Relaxed crystal structures

BaHf(BO3)2 (R-3c), relaxed in PBEsol:
{"group": "R-3c", "cell": {"a": 5.135, "c": 33.821}, "sites": [["Ba", "6a", 0, 0, 0.25], ["Hf", "6b", 0, 0, 0], ["B", "12c", 0, 0, 0.1312], ["O", "36f", 0.0329, 0.4529, 0.297]]}
